Relaxed structures from a DFT study of these cases:
- P in place of one Ni atom 0.1 Å below the Ni/Si-terminated NiSi(010) surface; axes b < a < c
- P in place of one Ni atom 1.6 Å below the Ni/Si-terminated NiSi(010) surface; axes b < a < c
- P in place of one Ni atom 3.3 Å below the Ni/Si-terminated NiSi(010) surface; axes b < a < c
- P in place of one Ni atom 5.0 Å below the Ni/Si-terminated NiSi(010) surface; axes b < a < c

They can include metastable forms, forms that only their symmetry keeps from distorting, and reference structures, such as a clean host or a free molecule. Many lattices were held, and may come from another functional. Learned potentials proposed many of the starting structures, and made any amorphous part.

A slab (27 Ni, 1 P and 28 Si atoms), relaxed in rev-vdW-DF2 with the first 16 atoms held:
56
Lattice="7.6088 0 0 -0.6272 7.5829 0 0 0 23.6" pbc="T T F"
Ni 6.301 1.15 5.5
Ni 0.941 2.583 5.5
Si 3.208 2.787 5.5
Si 6.317 3.427 5.5
Ni 2.183 4.942 5.5
Ni 4.431 6.374 5.5
Si 6.699 6.578 5.5
Si 2.199 7.218 5.5
Si 4.782 0.365 7.181
Si 0.283 1.005 7.181
Ni 2.55 1.209 7.181
Ni 4.799 2.641 7.181
Si 0.664 4.156 7.181
Si 3.774 4.796 7.181
Ni 6.041 5 7.181
Ni 0.681 6.433 7.181
Si 3.191 2.793 8.836
Si 6.317 3.413 8.836
Si 6.688 6.581 8.839
Si 2.204 7.213 8.842
Ni 6.288 1.139 8.857
Ni 0.926 2.574 8.869
Ni 2.174 4.935 8.88
Ni 4.421 6.365 8.877
Si 4.779 0.369 10.539
Si 0.278 0.985 10.52
Ni 2.554 1.218 10.524
Ni 4.794 2.642 10.515
Si 0.645 4.149 10.533
Si 3.781 4.786 10.54
Ni 6.042 4.995 10.524
Ni 0.685 6.44 10.521
Ni 6.305 1.149 12.225
Ni 0.923 2.539 12.177
Si 3.19 2.801 12.214
Si 6.274 3.398 12.192
Ni 2.182 4.927 12.166
Ni 4.415 6.4 12.223
Si 6.685 6.601 12.165
Si 2.23 7.237 12.188
Ni 0.732 6.367 13.72
Si 0.591 4.067 13.819
Ni 6.013 5.028 13.757
Si 4.862 0.533 13.893
Si 0.253 0.834 13.934
Ni 2.545 1.189 13.933
Ni 4.702 2.788 13.966
Si 3.684 4.927 13.983
Ni 4.663 6.546 15.362
Si 2.437 7.099 15.411
Ni 0.737 2.442 15.464
Si 2.974 2.935 15.489
Si 6.315 3.539 15.534
Ni 1.85 4.947 15.508
Si -0.408 5.899 15.718
P 6.959 0.408 16.086

A slab (27 Ni, 1 P and 28 Si atoms), relaxed in rev-vdW-DF2 with the first 16 atoms held:
56
Lattice="7.6088 0 0 -0.6272 7.5829 0 0 0 23.6" pbc="T T F"
Ni 6.301 1.15 5.5
Ni 0.941 2.583 5.5
Si 3.208 2.787 5.5
Si 6.317 3.427 5.5
Ni 2.183 4.942 5.5
Ni 4.431 6.374 5.5
Si 6.699 6.578 5.5
Si 2.199 7.218 5.5
Si 4.782 0.365 7.181
Si 0.283 1.005 7.181
Ni 2.55 1.209 7.181
Ni 4.799 2.641 7.181
Si 0.664 4.156 7.181
Si 3.774 4.796 7.181
Ni 6.041 5 7.181
Ni 0.681 6.433 7.181
Si 3.187 2.791 8.824
Si 6.327 3.411 8.825
Si 6.693 6.584 8.847
Si 2.204 7.207 8.84
Ni 6.294 1.138 8.855
Ni 0.926 2.57 8.867
Ni 2.17 4.931 8.877
Ni 4.425 6.365 8.887
Si 4.765 0.38 10.531
Si 0.271 1 10.542
Ni 2.55 1.216 10.51
Ni 4.799 2.64 10.486
Si 0.65 4.15 10.531
Si 3.784 4.763 10.517
Ni 6.05 4.988 10.514
Ni 0.687 6.444 10.539
Ni 2.191 4.952 12.146
Ni 6.283 1.127 12.243
Ni 0.94 2.558 12.189
Si 3.212 2.755 12.207
Si 6.302 3.37 12.166
Ni 4.406 6.375 12.155
Si 6.674 6.616 12.168
Si 2.226 7.26 12.223
Ni 6.018 4.996 13.726
Si 0.61 4.205 13.758
Si 3.765 4.762 13.812
Ni 0.665 6.458 13.789
Ni 2.548 1.206 13.928
Ni 4.789 2.65 13.882
Si 4.933 0.395 14.004
Si 0.213 0.994 14.003
Ni 0.898 2.661 15.304
Ni 2.11 4.935 15.333
Ni 4.438 6.229 15.383
Si 2.315 7.146 15.435
Si 6.69 6.509 15.502
Si 3.113 2.915 15.555
Si 6.478 3.654 15.559
P 5.062 2.095 16.258

A slab (27 Ni, 1 P and 28 Si atoms), relaxed in rev-vdW-DF2 with the first 16 atoms held:
56
Lattice="7.6088 0 0 -0.6272 7.5829 0 0 0 23.6" pbc="T T F"
Ni 6.301 1.15 5.5
Ni 0.941 2.583 5.5
Si 3.208 2.787 5.5
Si 6.317 3.427 5.5
Ni 2.183 4.942 5.5
Ni 4.431 6.374 5.5
Si 6.699 6.578 5.5
Si 2.199 7.218 5.5
Si 4.782 0.365 7.181
Si 0.283 1.005 7.181
Ni 2.55 1.209 7.181
Ni 4.799 2.641 7.181
Si 0.664 4.156 7.181
Si 3.774 4.796 7.181
Ni 6.041 5 7.181
Ni 0.681 6.433 7.181
Si 3.198 2.787 8.843
Si 6.316 3.405 8.834
Si 6.698 6.58 8.847
Si 2.206 7.206 8.842
Ni 6.287 1.132 8.866
Ni 0.932 2.568 8.852
Ni 2.178 4.931 8.877
Ni 4.425 6.369 8.872
Si 0.276 0.968 10.518
Ni 2.547 1.201 10.52
Ni 4.79 2.644 10.524
Si 0.654 4.14 10.521
Si 3.798 4.806 10.53
Ni 6.061 5 10.51
Ni 0.686 6.443 10.548
Si 4.78 0.361 10.563
Ni 2.172 4.986 12.135
Ni 6.325 1.12 12.217
Ni 0.913 2.501 12.18
Si 3.138 2.811 12.162
Si 6.334 3.387 12.16
Si 6.694 6.56 12.237
Ni 4.428 6.391 12.252
Si 2.23 7.28 12.258
Ni 4.752 2.681 13.695
Si 0.661 4.15 13.714
Ni 6.052 4.915 13.816
Ni 0.719 6.458 13.827
Si 3.759 4.835 13.876
Si 5.035 0.455 14.042
Si 0.339 0.988 14.018
Ni 2.638 1.223 14.015
Ni 6.115 6.966 15.169
Si 2.556 7.053 15.345
Ni 2.042 4.918 15.405
Ni 0.944 2.707 15.466
Si 3.271 2.978 15.561
Si 5.781 3.052 15.73
Si -0.294 5.004 15.88
P 7.063 1.254 16.301

A slab (27 Ni, 1 P and 28 Si atoms), relaxed in rev-vdW-DF2 with the first 16 atoms held:
56
Lattice="7.6088 0 0 -0.6272 7.5829 0 0 0 23.6" pbc="T T F"
Ni 6.301 1.15 5.5
Ni 0.941 2.583 5.5
Si 3.208 2.787 5.5
Si 6.317 3.427 5.5
Ni 2.183 4.942 5.5
Ni 4.431 6.374 5.5
Si 6.699 6.578 5.5
Si 2.199 7.218 5.5
Si 4.782 0.365 7.181
Si 0.283 1.005 7.181
Ni 2.55 1.209 7.181
Ni 4.799 2.641 7.181
Si 0.664 4.156 7.181
Si 3.774 4.796 7.181
Ni 6.041 5 7.181
Ni 0.681 6.433 7.181
Si 3.197 2.79 8.847
Si 6.323 3.412 8.834
Si 6.681 6.583 8.826
Si 2.208 7.212 8.84
Ni 6.286 1.135 8.874
Ni 0.939 2.569 8.882
Ni 2.181 4.936 8.872
Ni 4.418 6.36 8.866
Si 0.281 0.966 10.516
Ni 2.555 1.187 10.548
Ni 4.794 2.642 10.508
Si 0.656 4.181 10.512
Ni 6.049 5.019 10.496
Ni 0.675 6.443 10.511
Si 4.769 0.33 10.554
Si 3.783 4.82 10.57
Ni 6.285 1.139 12.142
Ni 0.942 2.563 12.114
Si 6.364 3.428 12.127
Si 3.21 2.718 12.206
Ni 2.181 4.937 12.202
Si 6.676 6.572 12.228
Ni 4.383 6.41 12.332
Si 2.155 7.234 12.252
Si 0.283 1.022 13.798
Ni 4.89 2.658 13.767
Si 0.698 4.109 13.843
Si 3.816 4.684 13.825
Ni 6.107 4.935 13.858
Ni 0.67 6.438 13.917
Si 4.429 0.481 14.004
P 2.316 0.586 15.151
Ni 6.215 1.095 15.344
Ni 4.356 6.284 15.31
Ni 1.07 2.443 15.361
Ni 2.237 4.716 15.403
Si 6.561 6.609 15.438
Si 6.518 3.347 15.523
Si 3.43 2.794 15.585
Si 2.452 6.601 16.553

A slab (27 Ni, 1 P and 28 Si atoms), relaxed in rev-vdW-DF2 with the first 16 atoms held:
56
Lattice="7.6088 0 0 -0.6272 7.5829 0 0 0 23.6" pbc="T T F"
Ni 6.301 1.15 5.5
Ni 0.941 2.583 5.5
Si 3.208 2.787 5.5
Si 6.317 3.427 5.5
Ni 2.183 4.942 5.5
Ni 4.431 6.374 5.5
Si 6.699 6.578 5.5
Si 2.199 7.218 5.5
Si 4.782 0.365 7.181
Si 0.283 1.005 7.181
Ni 2.55 1.209 7.181
Ni 4.799 2.641 7.181
Si 0.664 4.156 7.181
Si 3.774 4.796 7.181
Ni 6.041 5 7.181
Ni 0.681 6.433 7.181
Si 3.183 2.789 8.834
Si 6.323 3.42 8.834
Si 6.686 6.581 8.831
Si 2.21 7.214 8.839
Ni 6.291 1.141 8.865
Ni 0.929 2.57 8.874
Ni 2.175 4.938 8.859
Ni 4.421 6.36 8.877
Si 4.764 0.368 10.521
Si 0.288 0.975 10.514
Ni 4.785 2.644 10.486
Si 0.649 4.185 10.501
Si 3.759 4.778 10.543
Ni 6.035 5.013 10.51
Ni 0.694 6.451 10.506
Ni 2.56 1.19 10.552
Ni 0.941 2.567 12.113
Si 6.345 3.406 12.127
Ni 6.31 1.143 12.173
Si 3.196 2.719 12.213
Ni 2.161 4.939 12.192
Ni 4.414 6.387 12.174
Si 6.686 6.6 12.176
Si 2.157 7.26 12.313
Si 4.669 0.469 13.8
Si 0.486 1.041 13.819
Ni 4.829 2.691 13.82
Si 0.64 4.096 13.831
Si 3.81 4.741 13.769
Ni 6.066 4.981 13.765
Ni 0.649 6.403 13.855
Ni 6.314 1.146 15.235
Ni 4.378 6.354 15.227
Ni 2.206 4.85 15.303
Si 6.593 6.663 15.374
Si 2.236 7.15 15.361
Ni 0.911 2.566 15.459
Si 3.307 2.866 15.539
Si 6.394 3.428 15.491
P 2.301 1.288 16.706

A slab (27 Ni, 1 P and 28 Si atoms), relaxed in rev-vdW-DF2 with the first 16 atoms held:
56
Lattice="7.6088 0 0 -0.6272 7.5829 0 0 0 23.6" pbc="T T F"
Ni 6.301 1.15 5.5
Ni 0.941 2.583 5.5
Si 3.208 2.787 5.5
Si 6.317 3.427 5.5
Ni 2.183 4.942 5.5
Ni 4.431 6.374 5.5
Si 6.699 6.578 5.5
Si 2.199 7.218 5.5
Si 4.782 0.365 7.181
Si 0.283 1.005 7.181
Ni 2.55 1.209 7.181
Ni 4.799 2.641 7.181
Si 0.664 4.156 7.181
Si 3.774 4.796 7.181
Ni 6.041 5 7.181
Ni 0.681 6.433 7.181
Si 3.187 2.777 8.848
Si 6.698 6.59 8.847
Si 2.227 7.181 8.821
Ni 6.287 1.149 8.874
Ni 0.92 2.577 8.864
Si 6.288 3.43 8.857
Ni 2.174 4.921 8.887
Ni 4.432 6.351 8.875
Si 0.561 4.224 10.442
Si 0.316 0.991 10.494
Ni 2.616 1.153 10.48
Ni 4.764 2.636 10.543
Ni 5.995 5.057 10.526
Si 4.818 0.346 10.563
Si 3.725 4.778 10.584
Ni 0.694 6.473 10.593
Ni 4.432 6.372 12.242
Ni 6.368 1.245 12.252
Si 3.146 2.66 12.281
P 0.711 2.88 12.295
Si 5.979 3.576 12.279
Ni 2.153 4.94 12.25
Si 6.694 6.654 12.275
Si 2.233 7.266 12.286
Ni 0.684 6.498 13.934
Si 4.859 0.341 13.966
Ni 4.734 2.644 14.005
Si 3.714 4.825 13.961
Ni 5.976 5.069 13.986
Si 0.308 0.992 14.088
Ni 2.628 1.143 14.102
Si 0.531 4.266 14.136
Ni 6.268 1.117 15.567
Ni 0.854 2.593 15.591
Si 3.102 2.869 15.627
Ni 2.146 4.922 15.561
Ni 4.413 6.343 15.565
Si 6.307 3.426 15.659
Si 6.681 6.618 15.709
Si 2.3 7.151 15.707

A slab (27 Ni, 1 P and 28 Si atoms), relaxed in rev-vdW-DF2 with the first 16 atoms held:
56
Lattice="7.6088 0 0 -0.6272 7.5829 0 0 0 23.6" pbc="T T F"
Ni 6.301 1.15 5.5
Ni 0.941 2.583 5.5
Si 3.208 2.787 5.5
Si 6.317 3.427 5.5
Ni 2.183 4.942 5.5
Ni 4.431 6.374 5.5
Si 6.699 6.578 5.5
Si 2.199 7.218 5.5
Si 4.782 0.365 7.181
Si 0.283 1.005 7.181
Ni 2.55 1.209 7.181
Ni 4.799 2.641 7.181
Si 0.664 4.156 7.181
Si 3.774 4.796 7.181
Ni 6.041 5 7.181
Ni 0.681 6.433 7.181
Ni 0.87 2.606 8.845
Si 3.18 2.806 8.798
Si 2.274 7.131 8.753
Ni 6.305 1.144 8.877
Si 6.261 3.436 8.88
Ni 4.465 6.306 8.865
Si 6.728 6.567 8.878
Ni 2.152 4.891 8.95
Si 5.066 0.204 10.598
P 2.73 0.923 10.605
Si 0.282 1.07 10.6
Ni 4.724 2.548 10.595
Si 0.597 4.107 10.599
Si 3.772 4.716 10.594
Ni 6.027 4.99 10.592
Ni 0.677 6.429 10.589
Ni 2.153 4.886 12.236
Ni 6.31 1.145 12.314
Si 6.251 3.437 12.31
Ni 4.469 6.294 12.322
Si 6.73 6.566 12.3
Ni 0.869 2.618 12.366
Si 3.179 2.795 12.394
Si 2.288 7.125 12.441
Si 4.813 0.345 14.014
Si 0.304 1.002 14.011
Ni 2.575 1.185 14.029
Ni 4.783 2.631 14.021
Si 0.647 4.199 14.03
Si 3.763 4.785 14.021
Ni 6.036 4.992 14.004
Ni 0.674 6.452 13.99
Ni 0.912 2.571 15.544
Ni 6.295 1.113 15.559
Si 6.382 3.393 15.639
Ni 2.159 4.917 15.577
Ni 4.411 6.337 15.57
Si 3.17 2.848 15.679
Si 6.669 6.627 15.658
Si 2.275 7.186 15.694
